Relaxed structures from a DFT study of Cl substituting for Rh at the coincidence interface of RhAl(110) with O-terminated α-quartz SiO2(0001)

They can include metastable forms and reference structures, such as a clean host or a free molecule. Learned potentials proposed many of the starting structures, and made any amorphous part.

A periodic cell (Al64ClRh63), relaxed in r2SCAN:
128
Lattice="11.9142 0 0 0 11.9142 0 0 0 11.9142" pbc="T T T"
Rh 2.977 2.939 0.004
Rh 5.955 2.945 0.003
Rh 8.938 2.941 0.003
Rh 0.016 3.018 0.003
Rh -0.001 5.92 0.004
Rh 2.983 5.92 0.004
Rh 5.953 5.92 0.004
Rh 8.925 5.92 0.003
Rh 0.017 8.821 0.004
Rh 2.978 8.901 0.004
Rh 5.955 8.895 0.003
Rh 8.938 8.9 0.003
Rh 3.005 11.878 0.004
Rh 5.954 11.877 0.004
Rh 8.849 11.875 0.003
Cl 11.414 11.874 0.002
Al 1.483 1.44 1.48
Al 4.465 1.447 1.487
Al 7.446 1.456 1.495
Al 1.488 4.433 1.49
Al 4.463 4.425 1.49
Al 7.445 4.43 1.491
Al 10.431 4.438 1.486
Al 1.488 7.406 1.49
Al 4.462 7.415 1.49
Al 7.445 7.41 1.491
Al 10.431 7.402 1.486
Al 1.482 10.4 1.479
Al 4.465 10.393 1.487
Al 7.445 10.384 1.496
Al 10.404 1.526 1.564
Al 10.405 10.314 1.566
Rh 0.007 2.944 2.986
Rh 2.984 2.944 2.986
Rh 5.956 2.941 2.982
Rh 8.922 2.962 3.002
Rh 0.001 5.92 2.989
Rh 2.978 5.92 2.982
Rh 5.953 5.92 2.978
Rh 8.935 5.92 2.982
Rh 0.007 8.895 2.986
Rh 2.983 8.895 2.986
Rh 5.956 8.899 2.982
Rh 8.921 8.878 3.002
Rh 2.977 11.877 2.979
Rh 5.955 11.877 2.985
Rh 8.94 11.877 2.979
Rh 0.017 11.877 3.058
Al 4.463 1.449 4.467
Al 10.43 1.446 4.48
Al 1.488 1.45 4.475
Al 7.445 1.45 4.472
Al 1.491 4.429 4.47
Al 4.466 4.429 4.47
Al 7.438 4.437 4.478
Al 10.43 4.431 4.472
Al 1.491 7.411 4.47
Al 4.466 7.411 4.47
Al 7.438 7.403 4.478
Al 10.43 7.409 4.472
Al 1.488 10.39 4.475
Al 4.463 10.391 4.467
Al 7.445 10.39 4.472
Al 10.43 10.393 4.481
Rh 0.001 2.947 5.961
Rh 2.978 2.941 5.96
Rh 5.954 2.938 5.96
Rh 8.935 2.942 5.961
Rh 0.003 5.92 5.961
Rh 2.976 5.92 5.96
Rh 5.95 5.92 5.96
Rh 8.938 5.92 5.961
Rh 0.002 8.893 5.96
Rh 2.979 8.899 5.96
Rh 5.953 8.903 5.961
Rh 8.935 8.898 5.961
Rh 0 11.877 5.96
Rh 2.983 11.877 5.96
Rh 5.953 11.877 5.961
Rh 8.926 11.877 5.96
Al 1.488 1.45 7.445
Al 10.43 1.446 7.442
Al 7.445 1.45 7.449
Al 7.438 4.437 7.443
Al 10.43 4.431 7.449
Al 7.438 7.403 7.443
Al 10.43 7.409 7.449
Al 1.488 10.39 7.446
Al 7.445 10.39 7.449
Al 10.431 10.394 7.441
Al 4.463 1.449 7.454
Al 1.491 4.429 7.451
Al 4.466 4.429 7.451
Al 1.491 7.411 7.451
Al 4.466 7.411 7.451
Al 4.463 10.391 7.454
Rh 0.007 2.945 8.936
Rh 2.983 2.945 8.935
Rh 5.956 2.941 8.939
Rh 8.921 2.962 8.919
Rh 0.001 5.92 8.933
Rh 2.978 5.92 8.94
Rh 5.953 5.92 8.943
Rh 8.935 5.92 8.939
Rh 0.008 8.895 8.935
Rh 2.983 8.895 8.935
Rh 5.956 8.899 8.939
Rh 8.921 8.878 8.919
Rh 0.018 11.877 8.863
Rh 2.977 11.877 8.943
Rh 5.955 11.877 8.936
Rh 8.94 11.877 8.941
Al 1.481 1.44 10.442
Al 4.465 1.447 10.434
Al 7.445 1.456 10.426
Al 10.404 1.527 10.357
Al 1.488 4.434 10.431
Al 4.462 4.425 10.431
Al 7.445 4.431 10.43
Al 10.431 4.439 10.434
Al 1.488 7.406 10.432
Al 4.462 7.414 10.431
Al 7.445 7.41 10.43
Al 10.432 7.402 10.435
Al 10.404 10.313 10.355
Al 1.483 10.4 10.442
Al 4.465 10.393 10.434
Al 7.445 10.384 10.425

A periodic cell (Al64ClRh63), relaxed in r2SCAN:
128
Lattice="11.9142 0 0 0 11.9142 0 0 0 11.9142" pbc="T T T"
Cl 0.005 11.905 0.496
Al 4.475 1.482 1.48
Al 7.438 1.482 1.48
Al 1.56 1.564 1.507
Al 10.352 1.562 1.505
Al 1.481 4.474 1.48
Al 4.468 4.467 1.481
Al 7.445 4.467 1.481
Al 10.43 4.474 1.48
Al 1.482 7.437 1.48
Al 4.468 7.445 1.482
Al 7.445 7.445 1.482
Al 10.43 7.438 1.48
Al 1.562 10.348 1.508
Al 4.475 10.43 1.481
Al 7.437 10.43 1.481
Al 10.351 10.35 1.507
Rh 2.975 -0.001 2.971
Rh 5.956 -0.001 2.985
Rh 8.937 -0.001 2.971
Rh 2.998 2.998 2.989
Rh 5.957 2.978 2.976
Rh 8.915 2.998 2.989
Rh 11.913 2.976 2.972
Rh -0.001 5.956 2.985
Rh 2.977 5.955 2.976
Rh 5.956 5.956 2.972
Rh 8.935 5.956 2.976
Rh -0.001 8.936 2.972
Rh 2.998 8.914 2.989
Rh 5.956 8.934 2.976
Rh 8.914 8.915 2.989
Rh 11.911 0.001 3.062
Al 1.491 1.492 4.466
Al 4.467 1.486 4.466
Al 7.445 1.486 4.466
Al 10.421 1.492 4.466
Al 1.486 4.466 4.466
Al 4.473 4.473 4.473
Al 7.439 4.473 4.473
Al 10.426 4.466 4.466
Al 1.486 7.446 4.466
Al 4.473 7.439 4.473
Al 7.439 7.439 4.473
Al 10.426 7.446 4.466
Al 1.491 10.42 4.465
Al 4.467 10.426 4.466
Al 7.445 10.426 4.466
Al 10.421 10.42 4.467
Rh 2.98 -0.001 5.955
Rh 2.978 2.977 5.955
Rh 5.956 2.973 5.957
Rh 8.935 2.976 5.955
Rh 11.913 2.98 5.956
Rh -0.001 5.956 5.957
Rh 2.973 5.956 5.957
Rh 5.956 5.956 5.961
Rh 8.939 5.956 5.957
Rh -0.001 8.931 5.955
Rh 2.978 8.936 5.954
Rh 5.956 8.938 5.957
Rh 8.935 8.935 5.955
Rh -0.001 11.913 5.958
Rh 5.956 11.913 5.957
Rh 8.931 11.913 5.955
Al 1.482 1.483 7.444
Al 4.462 1.485 7.447
Al 7.45 1.485 7.447
Al 10.43 1.483 7.445
Al 1.485 4.461 7.447
Al 4.465 4.465 7.444
Al 7.447 4.465 7.444
Al 10.427 4.461 7.448
Al 4.465 7.447 7.444
Al 7.447 7.447 7.444
Al 1.485 7.45 7.447
Al 10.427 7.451 7.447
Al 1.482 10.429 7.444
Al 4.462 10.427 7.447
Al 7.45 10.427 7.447
Al 10.43 10.429 7.445
Rh -0.001 -0.001 8.906
Rh 2.975 -0.001 8.934
Rh 8.938 -0.001 8.934
Rh 2.981 2.981 8.927
Rh 5.956 2.977 8.932
Rh 8.931 2.98 8.927
Rh 11.913 2.975 8.934
Rh -0.001 5.956 8.927
Rh 2.977 5.956 8.932
Rh 5.956 5.956 8.934
Rh 8.935 5.956 8.932
Rh -0.001 8.936 8.933
Rh 2.981 8.931 8.927
Rh 5.956 8.935 8.932
Rh 8.931 8.931 8.927
Rh 5.956 11.913 8.928
Al 1.474 1.476 10.428
Al 4.471 1.486 10.422
Al 7.442 1.486 10.422
Al 10.439 1.475 10.43
Al 1.485 4.469 10.423
Al 4.465 4.465 10.419
Al 7.447 4.465 10.419
Al 10.427 4.47 10.423
Al 1.486 7.443 10.422
Al 4.465 7.447 10.419
Al 7.447 7.447 10.419
Al 10.427 7.443 10.423
Al 1.476 10.435 10.427
Al 4.47 10.426 10.422
Al 7.442 10.426 10.423
Al 10.437 10.436 10.427
Rh 3.054 0 11.894
Rh 5.957 -0.001 11.911
Rh 2.982 2.98 11.904
Rh 5.956 2.984 11.909
Rh 8.93 2.981 11.903
Rh 11.912 3.053 11.895
Rh -0.001 5.956 11.911
Rh 2.984 5.956 11.91
Rh 5.956 5.956 11.908
Rh 8.929 5.956 11.909
Rh 2.981 8.932 11.903
Rh 5.956 8.929 11.909
Rh 8.931 8.932 11.903
Rh 11.913 8.857 11.894
Rh 8.859 11.913 11.893

A periodic cell (Al61ClO72Rh60Si30), relaxed in r2SCAN with the first 38 atoms held:
224
Lattice="0 8.4245 0 -14.8926 0 0 0.5693 0.2004 23.4122" pbc="T T T"
Al -10.177 3.389 0.026
Al -4.3 7.672 0.021
Rh -2.67 1.131 0.125
Al -13.15 7.569 0.123
Rh -14.691 1.071 0.217
Rh -8.863 1.084 0.192
Rh -11.723 1.167 0.22
Rh -5.828 1.233 0.186
Rh -11.788 5.259 0.218
Rh -14.634 5.407 0.199
Rh -8.808 5.444 0.193
Rh -5.75 5.397 0.224
Rh -2.781 5.425 0.198
Si -7.641 7.001 20.704
Si -2.621 7.114 20.727
Si -10.2 2.523 20.787
Si -0.187 2.791 20.788
Si -5.125 2.963 20.756
Si -12.622 6.789 20.821
O -1.437 8.027 21.31
O -3.936 3.695 21.536
O -11.61 2.44 21.59
O -14.025 6.661 21.62
O -8.972 6.839 21.62
O -6.437 7.47 21.654
O -1.427 2.673 21.831
O -6.325 2.757 21.832
O -9.073 2.814 21.922
O -14.063 3.468 21.922
O -3.625 6.866 21.979
O -11.574 7.216 22.04
Al -0.347 7.653 22.608
Al -12.498 3.417 22.828
Al -9.851 7.687 22.899
Al -3.614 3.521 23.243
Al -6.742 3.625 23.315
Al -0.682 3.595 23.274
Al -6.664 7.776 23.361
Al -1.285 1.241 2.149
Al -7.275 1.262 2.138
Al -4.252 1.27 2.087
Rh -2.767 3.339 2.113
Rh -14.69 3.365 2.13
Al -7.252 5.487 2.131
Al -1.295 5.473 2.118
Al -13.204 1.262 2.174
Al -10.226 1.252 2.176
Rh -11.707 3.349 2.185
Rh -8.716 3.378 2.161
Rh -5.755 3.373 2.157
Al -13.199 5.453 2.196
Al -10.23 5.481 2.17
Al -4.259 5.47 2.155
Rh -14.702 7.546 2.193
Rh -11.682 7.569 2.186
Rh -8.728 7.584 2.188
Rh -5.752 7.599 2.164
Rh -2.787 7.599 2.168
Al -13.199 3.364 4.22
Al -10.224 3.375 4.224
Al -7.227 3.379 4.229
Al -4.264 3.366 4.197
Al -1.278 3.365 4.184
Rh -2.773 5.464 4.243
Al -13.198 7.578 4.218
Al -7.25 7.591 4.222
Al -4.251 7.59 4.217
Al -1.296 7.574 4.231
Rh -14.687 1.256 4.265
Rh -11.706 1.267 4.289
Rh -8.729 1.289 4.28
Rh -5.75 1.272 4.257
Rh -2.777 1.274 4.262
Rh -14.694 5.474 4.273
Rh -11.705 5.483 4.285
Rh -8.722 5.482 4.279
Rh -5.753 5.493 4.267
Al -10.203 7.585 4.255
Rh -14.685 3.377 6.306
Rh -11.702 3.385 6.339
Rh -8.728 3.392 6.342
Rh -5.748 3.385 6.342
Rh -2.779 3.373 6.295
Rh -14.683 7.58 6.334
Rh -11.712 7.596 6.346
Rh -5.758 7.598 6.335
Rh -2.774 7.566 6.326
Al -13.198 1.264 6.391
Al -10.209 1.277 6.397
Al -7.234 1.276 6.384
Al -4.26 1.265 6.38
Al -1.286 1.256 6.367
Al -13.196 5.486 6.386
Al -10.213 5.489 6.391
Al -7.235 5.494 6.395
Al -4.263 5.482 6.37
Al -1.29 5.48 6.375
Rh -8.717 7.603 6.35
Rh -2.782 1.235 8.395
Rh -14.658 1.255 8.424
Rh -11.69 1.288 8.44
Al -1.283 3.349 8.36
Al -13.198 3.379 8.419
Al -7.253 3.389 8.432
Al -4.256 3.363 8.439
Rh -14.679 5.481 8.425
Rh -8.719 5.515 8.445
Rh -2.79 5.455 8.404
Al -10.23 7.6 8.437
Al -4.314 7.585 8.439
Rh -8.717 1.277 8.454
Rh -5.757 1.269 8.451
Al -10.209 3.391 8.475
Rh -11.7 5.483 8.45
Rh -5.749 5.508 8.475
Al -13.215 7.588 8.493
Al -7.216 7.613 8.517
Al -1.227 7.599 8.471
Rh 0.119 3.413 10.331
Rh -11.754 3.299 10.394
Rh -5.74 3.323 10.393
Rh -8.705 3.352 10.393
Rh -2.754 3.442 10.398
Rh -11.719 7.543 10.389
Rh -8.779 7.544 10.402
Rh -2.75 7.529 10.367
Rh 0.195 7.434 10.534
Rh -5.694 7.619 10.553
Al -13.217 1.244 10.694
Al -10.236 1.331 10.688
Al -4.166 1.259 10.658
Al -13.221 5.455 10.74
Al -7.26 5.583 10.653
Al -1.339 5.447 10.822
Al -10.184 5.473 10.787
Al -4.235 5.536 10.848
Al -7.186 1.28 10.902
Cl -1.234 2.149 11.752
O -9.831 0.317 12.111
O -12.661 4.483 12.161
O -7.159 4.668 12.188
O -13.231 1.38 12.428
O -4.041 1.453 12.512
O -10.396 5.653 12.527
O -7.568 1.454 12.627
O -4.653 5.088 12.635
Al -1.761 7.408 12.581
Al -4.002 3.29 12.674
O -1.456 5.598 12.723
O -5.426 7.643 12.781
O -0.144 7.95 12.883
Si -8.748 0.589 13.311
Si -11.512 4.788 13.298
Si -6.109 4.802 13.391
Si -4.461 0.216 13.505
Si -13.914 0.496 13.562
O -2.758 3.499 13.825
O -10.779 3.468 13.896
O -8.144 7.636 13.907
O -5.501 3.329 13.97
Si -1.659 4.614 14.024
O -2.951 7.86 13.998
O -12.746 8.035 14.252
O -0.267 3.944 14.48
O -9.524 1.286 14.551
O -12.252 5.48 14.562
O 0.233 1.342 14.73
O -6.784 5.518 14.66
O -4.898 0.964 14.878
Si -10.281 2.575 15.139
O -2.163 5.629 15.184
Si -7.714 6.77 15.181
Si -12.668 6.835 15.318
Si -5.347 2.434 15.377
Si -0.184 2.685 15.501
Si -2.745 7.072 15.511
O -11.575 2.186 16.029
O -6.789 2.399 16.04
O -9.064 6.347 15.977
O -14.123 6.707 16.023
O -4.197 6.991 16.142
O -1.62 2.491 16.216
O -9.241 3.313 16.152
O -6.777 7.551 16.245
O -4.232 3.073 16.348
O -11.568 7.15 16.449
O -1.639 7.791 16.427
O -13.997 3.052 16.633
Si -7.916 3.013 17.025
Si -10.099 6.954 17.071
Si -0.264 7.247 17.134
Si -5.443 7.349 17.126
Si -12.515 2.796 17.186
Si -2.838 2.908 17.18
O -7.402 4.403 17.646
O -9.628 8.403 17.596
O -11.96 4.196 17.764
O -5.154 0.319 17.88
O -2.511 4.294 17.948
O 0.328 8.509 17.944
O -0.549 6.026 18.144
O -8.134 1.978 18.24
O -5.558 6.137 18.175
O -2.993 1.744 18.281
O -12.57 1.747 18.412
O -10.182 5.987 18.37
Si -8.869 0.677 18.835
Si -6.459 4.968 18.831
Si -4.052 0.755 18.988
Si -11.121 4.835 18.984
Si -1.425 4.942 18.957
Si -13.588 0.697 19.07
O -5.54 3.787 19.419
O -0.454 3.781 19.547
O -3.303 7.84 19.459
O -7.829 8.069 19.493
O -10.212 3.727 19.706
O -12.694 7.956 19.728
O -9.898 1.142 20.002
O -7.348 5.559 20.031
O -12.146 5.433 20.102
O 0.435 1.425 20.223
O -4.724 1.474 20.249
O -2.124 5.668 20.203

A periodic cell (Al61ClO72Rh60Si30), relaxed in r2SCAN with the first 38 atoms held:
224
Lattice="0 8.4245 0 -14.8926 0 0 0.5693 0.2004 23.4122" pbc="T T T"
Al -10.177 3.389 0.026
Al -4.3 7.672 0.021
Rh -2.67 1.131 0.125
Al -13.15 7.569 0.123
Rh -14.691 1.071 0.217
Rh -8.863 1.084 0.192
Rh -11.723 1.167 0.22
Rh -5.828 1.233 0.186
Rh -11.788 5.259 0.218
Rh -14.634 5.407 0.199
Rh -8.808 5.444 0.193
Rh -5.75 5.397 0.224
Rh -2.781 5.425 0.198
Si -7.641 7.001 20.704
Si -2.621 7.114 20.727
Si -10.2 2.523 20.787
Si -0.187 2.791 20.788
Si -5.125 2.963 20.756
Si -12.622 6.789 20.821
O -1.437 8.027 21.31
O -3.936 3.695 21.536
O -11.61 2.44 21.59
O -14.025 6.661 21.62
O -8.972 6.839 21.62
O -6.437 7.47 21.654
O -1.427 2.673 21.831
O -6.325 2.757 21.832
O -9.073 2.814 21.922
O -14.063 3.468 21.922
O -3.625 6.866 21.979
O -11.574 7.216 22.04
Al -0.347 7.653 22.608
Al -12.498 3.417 22.828
Al -9.851 7.687 22.899
Al -3.614 3.521 23.243
Al -6.742 3.625 23.315
Al -0.682 3.595 23.274
Al -6.664 7.776 23.361
Al -1.28 1.241 2.147
Al -7.27 1.26 2.136
Al -4.247 1.269 2.083
Rh -2.758 3.341 2.114
Rh -14.683 3.364 2.129
Al -7.247 5.483 2.129
Al -1.289 5.47 2.119
Al -10.222 1.249 2.176
Al -13.198 1.26 2.173
Rh -11.703 3.345 2.188
Rh -8.712 3.374 2.158
Rh -5.747 3.371 2.155
Al -13.194 5.448 2.196
Al -10.228 5.476 2.17
Al -4.254 5.468 2.155
Rh -14.695 7.542 2.196
Rh -11.676 7.565 2.183
Rh -8.723 7.58 2.185
Rh -5.746 7.597 2.161
Rh -2.778 7.596 2.165
Al -13.193 3.36 4.23
Al -10.219 3.369 4.226
Al -7.218 3.374 4.219
Al -4.248 3.364 4.198
Al -1.265 3.363 4.193
Rh -2.761 5.463 4.248
Al -13.185 7.572 4.212
Al -10.194 7.578 4.25
Al -7.241 7.587 4.216
Al -4.241 7.588 4.21
Al -1.285 7.571 4.227
Rh -14.677 1.261 4.263
Rh -11.698 1.26 4.289
Rh -8.719 1.283 4.277
Rh -5.739 1.269 4.253
Rh -2.764 1.275 4.254
Rh -14.683 5.463 4.281
Rh -11.698 5.475 4.287
Rh -8.714 5.476 4.274
Rh -5.741 5.489 4.264
Rh -14.671 3.37 6.343
Rh -11.693 3.374 6.347
Rh -8.713 3.384 6.332
Rh -5.737 3.382 6.329
Rh -2.76 3.368 6.309
Rh -14.661 7.577 6.321
Rh -11.699 7.578 6.34
Rh -8.703 7.593 6.345
Rh -5.744 7.589 6.327
Rh -2.759 7.578 6.315
Al -13.178 1.26 6.384
Al -10.195 1.266 6.39
Al -7.217 1.267 6.379
Al -4.25 1.263 6.369
Al -1.267 1.259 6.361
Al -13.189 5.468 6.399
Al -10.201 5.477 6.385
Al -7.222 5.488 6.385
Al -4.24 5.478 6.37
Al -1.27 5.469 6.38
Rh -2.738 1.235 8.399
Rh -14.63 1.267 8.449
Rh -11.675 1.264 8.43
Rh -8.698 1.265 8.445
Rh -5.731 1.258 8.447
Al -1.25 3.326 8.448
Al -7.234 3.378 8.414
Al -4.267 3.368 8.406
Rh -8.704 5.5 8.436
Rh -2.739 5.472 8.4
Al -10.212 7.582 8.429
Al -4.299 7.574 8.428
Al -1.206 7.586 8.42
Al -13.203 3.352 8.491
Al -10.178 3.374 8.454
Rh -14.67 5.409 8.492
Rh -11.697 5.459 8.454
Rh -5.735 5.499 8.464
Al -13.189 7.561 8.475
Al -7.198 7.603 8.509
Rh -2.72 7.527 10.33
Rh -11.666 3.276 10.373
Rh -8.661 3.338 10.381
Rh -5.752 3.305 10.386
Rh -2.888 3.45 10.367
Rh -11.697 7.536 10.387
Rh -8.755 7.533 10.392
Rh 0.183 7.412 10.485
Rh -5.68 7.604 10.543
Al -13.206 1.216 10.65
Al -4.088 1.239 10.705
Al -10.204 1.3 10.672
Rh -1.293 1.254 10.735
Al -13.16 5.461 10.692
Al -7.241 5.57 10.659
Al -1.345 5.421 10.815
Al -10.143 5.461 10.761
Al -7.167 1.258 10.906
Al -4.264 5.528 10.884
Cl -0.542 3.29 11.566
O -9.828 0.306 12.112
O -12.678 4.452 12.098
O -7.139 4.685 12.209
O -13.275 1.425 12.372
O -10.43 5.661 12.487
O -4.086 1.438 12.556
O -7.568 1.452 12.627
Al -1.83 7.474 12.574
Al -4.005 3.276 12.669
O -4.629 5.105 12.682
O -1.504 5.687 12.734
O -5.476 7.629 12.792
O -0.252 8.098 12.904
Si -8.755 0.599 13.314
Si -11.553 4.797 13.251
Si -6.094 4.826 13.415
Si -4.532 0.208 13.535
Si -13.957 0.587 13.543
O -2.659 3.435 13.713
O -10.815 3.501 13.893
O -8.161 7.653 13.933
O -5.49 3.343 13.984
Si -1.691 4.651 14.007
O -3.016 7.864 14.007
O -12.815 8.09 14.229
O -9.546 1.319 14.532
O -12.312 5.529 14.478
O -0.287 4.088 14.567
O 0.241 1.484 14.695
O -6.783 5.534 14.683
O -4.973 0.955 14.905
Si -10.315 2.598 15.129
O -2.34 5.584 15.163
Si -7.732 6.774 15.199
Si -12.702 6.869 15.272
Si -5.381 2.442 15.386
Si -0.203 2.78 15.523
Si -2.808 7.063 15.507
O -11.617 2.2 16.005
O -6.827 2.434 16.035
O -9.086 6.334 15.975
O -14.137 6.721 16.009
O -1.64 2.524 16.213
O -9.284 3.323 16.161
O -4.242 7.031 16.172
O -4.251 3.072 16.345
O -6.823 7.56 16.282
O -11.58 7.159 16.39
O -1.657 7.754 16.388
O -14.024 3.09 16.675
Si -7.955 3.024 17.03
Si -10.129 6.955 17.053
Si -0.287 7.234 17.121
Si -12.535 2.795 17.188
Si -2.862 2.91 17.184
Si -5.488 7.361 17.158
O -9.657 8.401 17.59
O -7.442 4.406 17.668
O -11.963 4.181 17.776
O -5.202 0.324 17.924
O 0.287 8.494 17.95
O -2.546 4.284 17.975
O -0.57 6.003 18.116
O -8.157 1.969 18.229
O -5.582 6.131 18.188
O -3.01 1.722 18.259
O -12.585 1.719 18.388
O -10.219 5.998 18.358
Si -8.888 0.666 18.828
Si -6.478 4.958 18.841
Si -4.062 0.749 18.997
Si -11.128 4.832 18.99
Si -1.437 4.933 18.958
Si -13.61 0.683 19.062
O -5.552 3.773 19.414
O -0.46 3.777 19.544
O -3.307 7.832 19.456
O -7.845 8.057 19.483
O -10.206 3.731 19.708
O -12.709 7.944 19.715
O -9.907 1.14 20.001
O -12.148 5.426 20.113
O -7.353 5.55 20.051
O 0.434 1.425 20.22
O -2.116 5.67 20.208
O -4.706 1.475 20.266

A periodic cell (Al61ClO72Rh60Si30), relaxed in r2SCAN with the first 38 atoms held:
224
Lattice="0 8.4245 0 -14.8926 0 0 0.5693 0.2004 23.4122" pbc="T T T"
Al -10.177 3.389 0.026
Al -4.3 7.672 0.021
Rh -2.67 1.131 0.125
Al -13.15 7.569 0.123
Rh -14.691 1.071 0.217
Rh -8.863 1.084 0.192
Rh -11.723 1.167 0.22
Rh -5.828 1.233 0.186
Rh -11.788 5.259 0.218
Rh -14.634 5.407 0.199
Rh -8.808 5.444 0.193
Rh -5.75 5.397 0.224
Rh -2.781 5.425 0.198
Si -7.641 7.001 20.704
Si -2.621 7.114 20.727
Si -10.2 2.523 20.787
Si -0.187 2.791 20.788
Si -5.125 2.963 20.756
Si -12.622 6.789 20.821
O -1.437 8.027 21.31
O -3.936 3.695 21.536
O -11.61 2.44 21.59
O -14.025 6.661 21.62
O -8.972 6.839 21.62
O -6.437 7.47 21.654
O -1.427 2.673 21.831
O -6.325 2.757 21.832
O -9.073 2.814 21.922
O -14.063 3.468 21.922
O -3.625 6.866 21.979
O -11.574 7.216 22.04
Al -0.347 7.653 22.608
Al -12.498 3.417 22.828
Al -9.851 7.687 22.899
Al -3.614 3.521 23.243
Al -6.742 3.625 23.315
Al -0.682 3.595 23.274
Al -6.664 7.776 23.361
Al -1.284 1.237 2.142
Al -7.276 1.259 2.139
Al -4.256 1.267 2.082
Rh -2.768 3.337 2.11
Rh -14.685 3.363 2.126
Al -7.253 5.479 2.131
Al -1.292 5.468 2.115
Al -10.222 1.248 2.178
Al -13.198 1.258 2.17
Rh -11.699 3.345 2.189
Rh -8.714 3.37 2.158
Rh -5.757 3.368 2.158
Al -13.193 5.448 2.195
Al -10.227 5.474 2.171
Al -4.263 5.464 2.153
Rh -14.698 7.539 2.189
Rh -11.677 7.564 2.185
Rh -8.727 7.579 2.19
Rh -5.755 7.594 2.16
Rh -2.787 7.593 2.161
Rh -2.777 1.272 4.243
Al -13.193 3.359 4.216
Al -10.213 3.369 4.235
Al -7.23 3.372 4.238
Al -4.271 3.361 4.199
Al -1.274 3.36 4.176
Rh -2.774 5.458 4.237
Al -13.189 7.571 4.21
Al -7.251 7.582 4.218
Al -4.256 7.584 4.204
Al -1.295 7.567 4.215
Rh -14.682 1.251 4.251
Rh -11.698 1.26 4.29
Rh -8.726 1.289 4.289
Rh -5.753 1.266 4.255
Rh -14.687 5.465 4.271
Rh -11.698 5.476 4.291
Rh -8.722 5.464 4.282
Rh -5.756 5.485 4.266
Al -10.197 7.576 4.252
Al -1.282 1.251 6.337
Rh -14.679 3.364 6.305
Rh -11.699 3.376 6.343
Rh -5.755 3.377 6.35
Rh -2.772 3.362 6.289
Rh -14.675 7.575 6.31
Rh -8.715 7.586 6.341
Rh -5.761 7.583 6.327
Rh -2.778 7.574 6.299
Al -13.185 1.259 6.37
Al -10.198 1.269 6.409
Al -7.231 1.27 6.393
Al -4.274 1.26 6.355
Rh -8.723 3.382 6.378
Al -13.184 5.474 6.387
Al -10.203 5.477 6.404
Al -7.241 5.476 6.405
Al -4.262 5.47 6.359
Al -1.29 5.47 6.356
Rh -11.699 7.587 6.352
Rh -14.667 1.237 8.404
Rh -2.761 1.223 8.372
Rh -5.746 1.256 8.45
Al -1.277 3.34 8.362
Al -13.203 3.373 8.418
Al -4.235 3.36 8.409
Rh -14.681 5.48 8.411
Rh -2.777 5.473 8.38
Al -13.215 7.571 8.449
Al -10.225 7.588 8.438
Al -4.304 7.567 8.418
Al -1.237 7.582 8.411
Rh -11.692 1.294 8.454
Rh -8.709 1.311 8.498
Al -10.219 3.377 8.503
Al -7.273 3.367 8.545
Rh -8.719 5.449 8.499
Rh -11.683 5.453 8.486
Rh -5.756 5.479 8.466
Al -7.199 7.599 8.493
Rh 0.138 3.403 10.323
Rh -2.732 7.476 10.342
Rh -5.623 3.3 10.4
Rh -2.739 3.437 10.361
Rh -8.738 7.532 10.373
Rh -11.787 7.57 10.374
Rh -11.851 3.271 10.467
Rh 0.17 7.447 10.48
Rh -5.654 7.583 10.532
Al -10.272 1.195 10.617
Al -7.218 5.586 10.621
Al -13.347 1.215 10.709
Al -4.046 1.227 10.696
Rh -1.344 1.253 10.666
Al -13.24 5.465 10.747
Al -7.077 1.237 10.82
Al -1.316 5.404 10.829
Al -10.204 5.596 10.799
Al -4.219 5.506 10.89
Cl -9.604 3.245 11.525
O -9.798 0.299 12.085
O -7.014 4.598 12.083
O -12.717 4.5 12.18
O -13.432 1.527 12.428
O -7.513 1.432 12.517
O -4.057 1.423 12.546
O -10.537 5.811 12.517
Al -3.997 3.258 12.649
Al -1.761 7.48 12.563
O -4.563 5.114 12.705
O -1.438 5.659 12.698
O -5.456 7.618 12.772
O -0.175 7.978 13.018
Si -8.721 0.656 13.26
Si -11.613 4.927 13.326
Si -6.061 4.818 13.361
Si -4.504 0.189 13.518
Si -13.992 0.611 13.61
O -2.554 3.388 13.57
O -5.464 3.342 13.973
Si -1.638 4.623 13.953
O -8.157 7.739 13.961
O -2.995 7.833 13.986
O -10.879 3.697 14.075
O -12.755 8.26 14.316
O -9.512 1.479 14.413
O -0.238 4.058 14.511
O -12.425 5.676 14.488
O -6.842 5.536 14.569
O 0.133 1.438 14.763
O -4.953 0.943 14.887
O -2.319 5.534 15.112
Si -10.303 2.664 15.155
Si -7.741 6.781 15.167
Si -12.712 7.003 15.323
Si -5.371 2.428 15.371
Si -0.2 2.796 15.531
Si -2.812 7.006 15.473
O -9.098 6.341 15.943
O -11.565 2.161 16.04
O -6.821 2.419 16.016
O -14.15 6.847 16.04
O -4.262 6.952 16.11
O -1.639 2.623 16.234
O -9.264 3.334 16.21
O -4.252 3.074 16.333
O -6.811 7.506 16.274
O -11.574 7.198 16.442
O -1.718 7.716 16.409
O -13.984 3.108 16.644
Si -7.919 3.025 17.04
Si -10.107 6.966 17.055
Si -5.464 7.333 17.133
Si -12.513 2.782 17.188
Si -2.878 2.942 17.199
Si -0.334 7.26 17.152
O -7.387 4.414 17.645
O -9.6 8.406 17.578
O -11.94 4.165 17.783
O -5.156 0.309 17.869
O -2.594 4.313 18.007
O 0.192 8.515 18.017
O -0.572 5.984 18.106
O -8.109 1.98 18.25
O -5.548 6.142 18.209
O -3.003 1.737 18.257
O -12.617 1.702 18.38
O -10.196 5.998 18.354
Si -8.861 0.679 18.829
Si -6.456 4.97 18.843
Si -4.055 0.749 18.979
Si -11.111 4.836 18.989
Si -1.446 4.932 18.964
Si -13.635 0.678 19.077
O -5.541 3.783 19.42
O -0.474 3.758 19.531
O -3.299 7.837 19.454
O -7.829 8.068 19.494
O -10.193 3.739 19.718
O -12.724 7.934 19.705
O -9.903 1.148 19.985
O -7.355 5.554 20.038
O -12.137 5.432 20.107
O -4.722 1.475 20.239
O -2.099 5.672 20.223
O 0.451 1.423 20.259
